Relaxed structures: Fm-3m PbSe(100) on I4/mmm Ba2ZrO4(001)

1 cell of PbSe(100) on 1 of Ba2ZrO4(001), with [01-1] along [010]; the film is strained by −3.8% and −3.8% in the plane and +1.0% along its normal. The learned potential PET-MAD placed the film on the substrate, for up to three pairs of terminations. DFT then relaxed up to 6 Å on each side of the interface, with the rest of the substrate held and the rest of the film rigid, and the same atoms of each slab alone.

The interface (6 Ba, 12 O, 8 Pb, 8 Se and 3 Zr atoms), relaxed in r2SCAN+rVV10:
37
Lattice="4.1816 0 0 0 4.1816 0 0 0 56" pbc="T T F"
O 4.17 0.004 6.93
Ba 2.094 2.093 7.048
Zr 4.179 0.002 8.994
O 4.175 2.093 9
O 2.086 4.179 8.998
Ba 2.088 2.091 11.003
O 4.176 0.008 11.145
O 2.091 2.091 13.607
Ba 0 0 13.744
O 2.091 0 15.726
O 0 2.091 15.726
Zr 2.091 2.091 15.726
Ba 0 0 17.709
O 2.091 2.091 17.845
O 0.005 4.175 20.324
Ba 2.093 2.09 20.455
O 0.005 2.086 22.437
Zr 0.004 4.178 22.447
O 2.095 4.177 22.437
Ba 2.095 2.088 24.395
O 0.005 4.174 24.552
Pb 0.01 4.171 27.271
Se 2.103 2.077 27.561
Se 0.014 4.167 30.443
Pb 2.105 2.076 30.576
Se 2.107 2.074 33.612
Pb 0.016 4.164 33.612
Pb 2.107 2.074 36.716
Se 0.016 4.164 36.716
Se 2.107 2.074 39.82
Pb 0.016 4.164 39.82
Pb 2.107 2.074 42.925
Se 0.016 4.164 42.925
Se 2.105 2.082 46.134
Pb 0.013 4.173 46.125
Pb 2.107 2.059 49.065
Se 0.019 4.15 49.059

The strained slab of Fm-3m PbSe(100) alone (8 Pb and 8 Se atoms), relaxed in r2SCAN+rVV10:
16
Lattice="4.1816 0 0 0 4.1816 0 0 0 35.84" pbc="T T F"
Se 2.11 2.074 7.131
Pb 0.016 4.163 7.12
Pb 2.108 2.068 10.065
Se 0.018 4.159 10.059
Se 2.109 2.069 13.267
Pb 0.018 4.16 13.267
Pb 2.109 2.069 16.371
Se 0.018 4.16 16.371
Se 2.109 2.069 19.476
Pb 0.018 4.16 19.476
Pb 2.109 2.069 22.58
Se 0.018 4.16 22.58
Se 2.107 2.077 25.79
Pb 0.016 4.168 25.78
Pb 2.109 2.054 28.72
Se 0.021 4.145 28.714
